Relaxed structures: Bi(0001) on SrO(001) (rock salt structure)

The metal film is strained to fit the substrate, and the learned potential PET-MAD placed it. DFT then relaxed the substrate's upper half and the film's two nearest planes, with the rest of the film rigid.

The substrate's slab alone (40 O and 40 Sr atoms), relaxed in r2SCAN+rVV10:
80
Lattice="7.2695 0 0 0 18.1736 0 0 0 32.5174" pbc="T T F"
Sr 0 -0.001 5.5
Sr 3.635 -0.001 5.5
Sr 0 3.634 5.5
Sr 3.635 3.634 5.5
Sr 0 7.269 5.5
Sr 3.635 7.269 5.5
Sr 0 10.903 5.5
Sr 3.635 10.903 5.5
Sr 0 14.538 5.5
Sr 3.635 14.538 5.5
O 1.817 1.817 5.555
O 5.452 1.817 5.555
O 1.817 5.451 5.555
O 5.452 5.451 5.555
O 1.817 9.086 5.555
O 5.452 9.086 5.555
O 1.817 12.721 5.555
O 5.452 12.721 5.555
O 1.817 16.355 5.555
O 5.452 16.355 5.555
O 0 0 8.036
O 3.635 0 8.036
Sr 1.817 1.817 8.036
Sr 5.452 1.817 8.036
O 0 3.635 8.036
O 3.635 3.635 8.036
Sr 1.817 5.452 8.036
Sr 5.452 5.452 8.036
O 0 7.27 8.036
O 3.635 7.27 8.036
Sr 1.817 9.087 8.036
Sr 5.452 9.087 8.036
O 0 10.904 8.036
O 3.635 10.904 8.036
Sr 1.817 12.722 8.036
Sr 5.452 12.722 8.036
O 0 14.539 8.036
O 3.635 14.539 8.036
Sr 1.817 16.356 8.036
Sr 5.452 16.356 8.036
Sr 0 0 10.616
Sr 3.635 0 10.616
O 1.817 1.817 10.644
O 5.452 1.817 10.644
Sr 0 3.635 10.616
Sr 3.635 3.635 10.616
O 1.817 5.452 10.644
O 5.452 5.452 10.644
Sr 0 7.269 10.616
Sr 3.635 7.269 10.616
O 1.817 9.086 10.644
O 5.452 9.086 10.644
Sr 0 10.904 10.616
Sr 3.635 10.904 10.616
O 1.817 12.721 10.644
O 5.452 12.721 10.644
Sr 0 14.539 10.616
Sr 3.635 14.539 10.616
O 1.817 16.356 10.644
O 5.452 16.356 10.644
O 0 0 13.1
O 3.635 0 13.1
O 0 3.634 13.1
O 3.635 3.634 13.1
O 0 7.269 13.1
O 3.635 7.269 13.1
O 0 10.904 13.1
O 3.635 10.904 13.1
O 0 14.538 13.1
O 3.635 14.538 13.1
Sr 1.817 1.817 13.16
Sr 5.452 1.817 13.16
Sr 1.817 5.452 13.16
Sr 5.452 5.452 13.16
Sr 1.817 9.087 13.16
Sr 5.452 9.087 13.16
Sr 1.817 12.721 13.16
Sr 5.452 12.721 13.16
Sr 1.817 16.356 13.16
Sr 5.452 16.356 13.16

The strained film alone (48 Bi atoms), relaxed in r2SCAN+rVV10:
48
Lattice="7.2695 0 0 0 18.1736 0 0 0 32.5174" pbc="T T F"
Bi 1.118 0.618 15.039
Bi 4.753 2.89 15.039
Bi 1.118 5.162 15.039
Bi 4.753 7.433 15.039
Bi 1.118 9.705 15.039
Bi 4.753 11.977 15.039
Bi 1.118 14.248 15.039
Bi 4.753 16.52 15.039
Bi 3.609 0.619 16.715
Bi 7.243 2.891 16.715
Bi 3.609 5.163 16.715
Bi 7.243 7.434 16.715
Bi 3.609 9.706 16.715
Bi 7.243 11.978 16.715
Bi 3.609 14.25 16.715
Bi 7.243 16.521 16.715
Bi 6.233 0.61 19.405
Bi 2.598 2.882 19.405
Bi 6.233 5.154 19.405
Bi 2.598 7.425 19.405
Bi 6.233 9.697 19.405
Bi 2.598 11.969 19.405
Bi 6.233 14.241 19.405
Bi 2.598 16.512 19.405
Bi 1.387 0.61 21.018
Bi 5.021 2.882 21.018
Bi 1.387 5.154 21.018
Bi 5.021 7.425 21.018
Bi 1.387 9.697 21.018
Bi 5.021 11.969 21.018
Bi 1.387 14.241 21.018
Bi 5.021 16.512 21.018
Bi 3.81 0.61 23.416
Bi 0.175 2.882 23.416
Bi 3.81 5.154 23.416
Bi 0.175 7.425 23.416
Bi 3.81 9.697 23.416
Bi 0.175 11.969 23.416
Bi 3.81 14.241 23.416
Bi 0.175 16.512 23.416
Bi 6.233 0.61 25.029
Bi 2.598 2.882 25.029
Bi 6.233 5.154 25.029
Bi 2.598 7.425 25.029
Bi 6.233 9.697 25.029
Bi 2.598 11.969 25.029
Bi 6.233 14.241 25.029
Bi 2.598 16.512 25.029
